Relaxed structures from a DFT study of an adlayer of Me-amd on Ni(111)

They can include metastable forms and reference structures, such as a clean host or a free molecule. Learned potentials proposed many of the starting structures, and made any amorphous part.

A slab (C24H54N12Ni100, net moment 63.6 μB), relaxed in rev-vdW-DF2 with the first 50 atoms held:
190
Lattice="12.3637 0 0 -6.1818 10.7072 0 0 0 25" pbc="T T F"
Ni 0 0 6
Ni 2.473 0 6
Ni 4.946 0 6
Ni 7.418 0 6
Ni 9.891 0 6
Ni -1.236 2.141 6
Ni 1.236 2.141 6
Ni 3.709 2.141 6
Ni 6.182 2.141 6
Ni 8.655 2.141 6
Ni -2.473 4.283 6
Ni 0 4.283 6
Ni 2.473 4.283 6
Ni 4.946 4.283 6
Ni 7.418 4.283 6
Ni -3.709 6.424 6
Ni -1.236 6.424 6
Ni 1.236 6.424 6
Ni 3.709 6.424 6
Ni 6.182 6.424 6
Ni -4.946 8.566 6
Ni -2.473 8.566 6
Ni 0 8.566 6
Ni 2.473 8.566 6
Ni 4.946 8.566 6
Ni 0 1.428 8.019
Ni 2.473 1.428 8.019
Ni 4.946 1.428 8.019
Ni 7.418 1.428 8.019
Ni 9.891 1.428 8.019
Ni -1.236 3.569 8.019
Ni 1.236 3.569 8.019
Ni 3.709 3.569 8.019
Ni 6.182 3.569 8.019
Ni 8.655 3.569 8.019
Ni -2.473 5.71 8.019
Ni 0 5.71 8.019
Ni 2.473 5.71 8.019
Ni 4.946 5.71 8.019
Ni 7.418 5.71 8.019
Ni -3.709 7.852 8.019
Ni -1.236 7.852 8.019
Ni 1.236 7.852 8.019
Ni 3.709 7.852 8.019
Ni 6.182 7.852 8.019
Ni -4.946 9.993 8.019
Ni -2.473 9.993 8.019
Ni 0 9.993 8.019
Ni 2.473 9.993 8.019
Ni 4.946 9.993 8.019
Ni 3.706 0.729 9.976
Ni 6.192 0.726 9.978
Ni 8.68 0.719 10.045
Ni 11.127 0.715 10.018
Ni 1.226 0.757 10.024
Ni 9.888 2.839 10.048
Ni -1.228 5.012 10.047
Ni 3.712 4.997 10.042
Ni 6.152 4.999 10.028
Ni 8.64 5.004 9.996
Ni -2.483 7.114 10.019
Ni 0.015 7.12 10.026
Ni 4.943 7.169 10.03
Ni 7.42 7.161 10.031
Ni -3.742 9.29 10.005
Ni -1.225 9.256 9.975
Ni 1.236 9.259 10.036
Ni 2.475 2.833 10.078
Ni 7.418 2.825 10.066
Ni -0.007 2.862 10.114
Ni 4.947 2.875 10.057
Ni 1.219 4.979 10.057
Ni 2.467 7.161 10.052
Ni 6.172 9.249 10.116
Ni 3.723 9.287 10.115
Ni 0.061 0.014 11.945
Ni 7.399 0.013 11.912
Ni 2.486 0.052 11.932
Ni 7.385 4.282 11.931
Ni 9.852 4.297 11.923
Ni -2.51 8.61 11.895
Ni -1.243 10.658 11.864
Ni 2.493 4.269 11.974
Ni 3.737 6.444 11.963
Ni 8.624 6.449 12.047
Ni 6.179 6.46 11.956
Ni -0.008 8.532 12.047
Ni 9.96 0.027 12.108
Ni 3.757 2.111 12.089
Ni 6.148 2.125 12.087
Ni 11.13 2.1 12.112
Ni 1.298 6.381 12.055
Ni -1.24 6.498 12.071
Ni 2.489 8.636 12.145
Ni 8.604 2.171 12.2
Ni -0.104 4.296 12.17
Ni 4.94 4.329 12.227
Ni -4.893 8.633 12.239
Ni 1.276 2.214 12.28
Ni 4.956 8.501 12.369
H -0.921 10.461 13.675
H 7.466 0.159 13.807
N 10.747 0.982 13.795
N 5.023 1.84 13.788
N -0.537 7.661 13.793
H 6.236 10.382 13.767
N 8.266 6.388 13.909
H -2.232 8.84 13.937
H 8.689 4.354 14.026
H 6.982 4.773 14.008
N 1.306 6.348 13.95
N 2.52 9.187 14.004
N 8.78 2.094 14.15
N -0.51 4.117 14.076
H 2.878 5.017 14.07
H -2.048 5.512 14.105
N 1.266 2.669 14.197
N 4.93 4.074 14.189
N -4.374 8.623 14.163
H -4.107 10.651 14.315
C 5.025 0.542 14.418
C 7.966 5.085 14.402
N 4.588 8.289 14.358
C 11.838 0.311 14.47
H 3.015 1.677 14.526
H 0.519 9.434 14.523
C 1.447 9.992 14.485
H 6.994 2.979 14.6
H 4.907 6.051 14.575
C 0.41 7.059 14.567
C -1.536 8.312 14.596
C 9.848 1.513 14.652
C 4.96 2.86 14.68
C 2.344 5.731 14.711
C -4.176 7.434 14.721
C 0.327 3.402 14.803
C -1.518 4.854 14.8
C 3.464 8.805 14.849
H 4.062 0.292 14.868
H 0.16 1.017 14.933
H 6.254 7.254 14.911
H 3.047 6.497 15.047
C -4.164 9.785 14.984
C 2.254 2.171 15.112
C 7.782 2.451 15.116
H 5.791 0.461 15.201
C 5.001 5.138 15.15
H -2.089 7.574 15.179
H 5.285 10.313 15.216
H -2.24 4.183 15.29
H -1.116 9.04 15.312
C 5.519 7.887 15.378
H 7.938 5.022 15.501
H 1.638 10.445 15.47
H 7.348 1.562 15.6
H 1.978 5.179 15.59
H -1.089 5.489 15.586
H -3.235 9.739 15.574
H 2.701 2.997 15.679
H 5.945 5.14 15.716
H -4.972 9.967 15.716
H 1.864 1.452 15.861
H 8.163 3.088 15.933
H 4.2 5.1 15.906
H 6.031 8.741 15.855
C 0.415 7.258 16.07
C 10.009 1.456 16.156
C 4.978 2.648 16.185
C -4.047 7.241 16.229
H 5.058 7.313 16.2
C 0.26 3.4 16.324
H 0.639 8.306 16.314
C 3.298 8.89 16.36
H 10.944 1.002 16.482
H 4.686 1.635 16.478
H -3.291 6.479 16.469
H -0.56 7.044 16.528
H 9.179 0.902 16.619
H 9.965 2.472 16.575
H 5.977 2.849 16.6
H 1.164 6.633 16.563
H 0.304 2.377 16.72
H 4.3 3.346 16.689
H -0.646 3.872 16.709
H 7.37 6.911 16.681
H -3.757 8.173 16.728
H 2.389 9.405 16.673
H 1.12 3.93 16.765
H 3.251 7.874 16.783
H 4.154 9.387 16.838

A slab (C24H54N12Ni100, net moment 63.8 μB), relaxed in rev-vdW-DF2 with the first 50 atoms held:
190
Lattice="12.3637 0 0 -6.1818 10.7072 0 0 0 25" pbc="T T F"
Ni 0 0 6
Ni 2.473 0 6
Ni 4.946 0 6
Ni 7.418 0 6
Ni 9.891 0 6
Ni -1.236 2.141 6
Ni 1.236 2.141 6
Ni 3.709 2.141 6
Ni 6.182 2.141 6
Ni 8.655 2.141 6
Ni -2.473 4.283 6
Ni 0 4.283 6
Ni 2.473 4.283 6
Ni 4.946 4.283 6
Ni 7.418 4.283 6
Ni -3.709 6.424 6
Ni -1.236 6.424 6
Ni 1.236 6.424 6
Ni 3.709 6.424 6
Ni 6.182 6.424 6
Ni -4.946 8.566 6
Ni -2.473 8.566 6
Ni 0 8.566 6
Ni 2.473 8.566 6
Ni 4.946 8.566 6
Ni 0 1.428 8.019
Ni 2.473 1.428 8.019
Ni 4.946 1.428 8.019
Ni 7.418 1.428 8.019
Ni 9.891 1.428 8.019
Ni -1.236 3.569 8.019
Ni 1.236 3.569 8.019
Ni 3.709 3.569 8.019
Ni 6.182 3.569 8.019
Ni 8.655 3.569 8.019
Ni -2.473 5.71 8.019
Ni 0 5.71 8.019
Ni 2.473 5.71 8.019
Ni 4.946 5.71 8.019
Ni 7.418 5.71 8.019
Ni -3.709 7.852 8.019
Ni -1.236 7.852 8.019
Ni 1.236 7.852 8.019
Ni 3.709 7.852 8.019
Ni 6.182 7.852 8.019
Ni -4.946 9.993 8.019
Ni -2.473 9.993 8.019
Ni 0 9.993 8.019
Ni 2.473 9.993 8.019
Ni 4.946 9.993 8.019
Ni 3.697 0.689 10.045
Ni 8.668 0.739 10.027
Ni 11.151 0.701 10.03
Ni 4.946 2.84 9.977
Ni 2.451 2.866 10.035
Ni 9.886 2.854 10.041
Ni 1.209 4.994 10.025
Ni 3.679 5 9.975
Ni 6.192 4.993 9.977
Ni 0.004 7.125 10.046
Ni 7.457 7.127 10.026
Ni 2.452 7.16 10.018
Ni 4.966 7.162 10.005
Ni -3.712 9.279 10.018
Ni -1.254 9.291 10.048
Ni 1.246 9.288 9.996
Ni 3.724 9.268 10.032
Ni 1.231 0.7 10.114
Ni 6.152 0.73 10.065
Ni 0.018 2.849 10.052
Ni 7.431 2.844 10.058
Ni -1.247 5.021 10.057
Ni 8.629 5.006 10.078
Ni -2.467 7.142 10.114
Ni 6.156 9.303 10.114
Ni 7.425 0.03 11.931
Ni 3.722 2.151 11.913
Ni 4.896 4.315 11.863
Ni 3.756 6.436 11.894
Ni 6.212 6.388 11.933
Ni 7.39 8.507 11.945
Ni 0.024 8.592 11.923
Ni 11.121 2.11 11.964
Ni 2.439 4.307 12.047
Ni 9.859 4.273 11.974
Ni 2.5 8.581 12.048
Ni 3.731 10.695 11.957
Ni 1.281 2.093 12.143
Ni 6.176 2.18 12.086
Ni -0.076 4.253 12.055
Ni 7.36 4.258 12.089
Ni 1.294 6.392 12.071
Ni -2.518 8.584 12.111
Ni -3.728 10.633 12.106
Ni 4.988 0.029 12.201
Ni 8.688 2.125 12.228
Ni -1.182 6.509 12.17
Ni 4.967 8.489 12.239
Ni 8.688 6.354 12.28
Ni 12.293 0.024 12.364
H 4.561 4.133 13.669
H 3.814 2.019 13.808
N 6.491 3.3 13.784
N 1.95 5.2 13.794
H 7.1 8.685 13.768
N -3.296 9.479 13.796
N -0.109 4.264 13.95
H 3.817 6.081 13.94
N 2.625 8.92 13.91
H 8.056 0.135 14.01
N 1.741 1.793 14.003
H 0.654 9.576 14.026
H -2.048 3.566 14.068
N -1.135 6.951 14.074
H 0.843 7.584 14.102
N -1.349 10.624 14.149
N 8.47 2.264 14.191
N -3.276 6.138 14.197
N 4.699 8.043 14.163
H 6.323 6.799 14.316
N -0.071 0.451 14.35
C 5.364 3.949 14.411
C 1.648 9.834 14.403
C 2.976 2.317 14.485
H 2.958 3.4 14.522
H 7.354 5.117 14.529
C -4.423 8.869 14.471
H 6.493 1.021 14.599
H 10.194 1.302 14.582
C 0.955 4.681 14.568
C 3.013 5.74 14.599
C 7.403 2.844 14.68
C -1.164 3.674 14.709
C 3.571 8.466 14.721
C -2.387 9.992 14.652
C 0.937 1.166 14.845
C -2.172 6.585 14.803
C 0.008 7.454 14.798
H 5.628 4.91 14.857
H -4.155 7.923 14.934
H 4.376 10.238 14.898
H -0.853 2.683 15.049
C 5.602 7.282 14.985
C 5.64 0.605 15.115
C 8.162 5.532 15.114
C 9.354 1.674 15.155
H 4.912 3.327 15.196
H 2.648 6.587 15.183
H -4.849 9.543 15.216
H 3.434 5.012 15.314
H -0.21 8.415 15.288
C 5.293 10.552 15.367
H 3.27 1.925 15.47
H 1.607 9.889 15.502
H 5.088 1.426 15.597
H -1.461 4.269 15.586
H 5.098 6.501 15.577
H 0.345 6.764 15.583
H 8.886 0.854 15.719
H 8.655 4.735 15.684
H 6.163 7.892 15.715
H 5.773 9.676 15.838
H 9.718 2.388 15.911
H 7.733 6.232 15.861
H -0.181 10.664 15.933
C 1.125 4.575 16.07
H 11.213 0.527 16.192
C 7.207 2.935 16.184
C 3.341 8.454 16.229
C -2.516 9.88 16.156
H 1.924 3.862 16.314
C -2.138 6.645 16.323
C 1.091 1.263 16.356
H 6.466 3.685 16.476
H 1.42 5.528 16.531
H 2.304 8.179 16.472
H -3.377 9.296 16.482
H 3.6 0.168 16.619
H 6.895 1.964 16.599
H 0.211 4.232 16.562
H -1.613 9.412 16.575
H 1.992 1.792 16.671
H 8.147 3.186 16.688
H -3.048 7.115 16.721
H -1.278 7.197 16.706
H 4.004 7.739 16.73
H 3.528 9.441 16.679
H 1.093 0.273 16.832
H 0.235 1.812 16.779
H -2.105 5.635 16.764

A slab (Ni100, net moment 64.6 μB), relaxed in rev-vdW-DF2 with the first 50 atoms held:
100
Lattice="12.3637 0 0 -6.1818 10.7072 0 0 0 25" pbc="T T F"
Ni 0 0 6
Ni 2.473 0 6
Ni 4.946 0 6
Ni 7.418 0 6
Ni 9.891 0 6
Ni -1.236 2.141 6
Ni 1.236 2.141 6
Ni 3.709 2.141 6
Ni 6.182 2.141 6
Ni 8.655 2.141 6
Ni -2.473 4.283 6
Ni 0 4.283 6
Ni 2.473 4.283 6
Ni 4.946 4.283 6
Ni 7.418 4.283 6
Ni -3.709 6.424 6
Ni -1.236 6.424 6
Ni 1.236 6.424 6
Ni 3.709 6.424 6
Ni 6.182 6.424 6
Ni -4.946 8.566 6
Ni -2.473 8.566 6
Ni 0 8.566 6
Ni 2.473 8.566 6
Ni 4.946 8.566 6
Ni 0 1.428 8.019
Ni 2.473 1.428 8.019
Ni 4.946 1.428 8.019
Ni 7.418 1.428 8.019
Ni 9.891 1.428 8.019
Ni -1.236 3.569 8.019
Ni 1.236 3.569 8.019
Ni 3.709 3.569 8.019
Ni 6.182 3.569 8.019
Ni 8.655 3.569 8.019
Ni -2.473 5.71 8.019
Ni 0 5.71 8.019
Ni 2.473 5.71 8.019
Ni 4.946 5.71 8.019
Ni 7.418 5.71 8.019
Ni -3.709 7.852 8.019
Ni -1.236 7.852 8.019
Ni 1.236 7.852 8.019
Ni 3.709 7.852 8.019
Ni 6.182 7.852 8.019
Ni -4.946 9.993 8.019
Ni -2.473 9.993 8.019
Ni 0 9.993 8.019
Ni 2.473 9.993 8.019
Ni 4.946 9.993 8.019
Ni 1.238 0.713 10.035
Ni 3.711 0.713 10.034
Ni 6.183 0.713 10.035
Ni 8.656 0.713 10.035
Ni 11.129 0.713 10.035
Ni 0.002 2.854 10.034
Ni 2.474 2.854 10.034
Ni 4.947 2.854 10.034
Ni 7.42 2.854 10.034
Ni 9.893 2.854 10.034
Ni -1.235 4.996 10.034
Ni 1.238 4.996 10.034
Ni 3.711 4.996 10.034
Ni 6.183 4.996 10.034
Ni 8.656 4.996 10.034
Ni -2.471 7.137 10.035
Ni 0.002 7.137 10.035
Ni 2.474 7.137 10.035
Ni 4.947 7.137 10.035
Ni 7.42 7.137 10.035
Ni -3.708 9.279 10.035
Ni -1.235 9.279 10.035
Ni 1.238 9.279 10.036
Ni 3.711 9.279 10.035
Ni 6.183 9.279 10.036
Ni -0.002 0.002 12.033
Ni 2.471 0.001 12.033
Ni 4.943 0.002 12.033
Ni 7.416 0.002 12.033
Ni 9.889 0.003 12.034
Ni -1.238 2.144 12.032
Ni 1.234 2.143 12.032
Ni 3.707 2.143 12.032
Ni 6.18 2.143 12.032
Ni 8.652 2.144 12.032
Ni -2.475 4.285 12.032
Ni -0.002 4.285 12.032
Ni 2.471 4.284 12.032
Ni 4.944 4.284 12.032
Ni 7.416 4.284 12.032
Ni -3.711 6.426 12.033
Ni -1.238 6.426 12.033
Ni 1.234 6.425 12.033
Ni 3.707 6.424 12.032
Ni 6.18 6.425 12.033
Ni -4.947 8.567 12.033
Ni -2.475 8.567 12.033
Ni -0.002 8.567 12.033
Ni 2.47 8.567 12.034
Ni 4.944 8.567 12.034
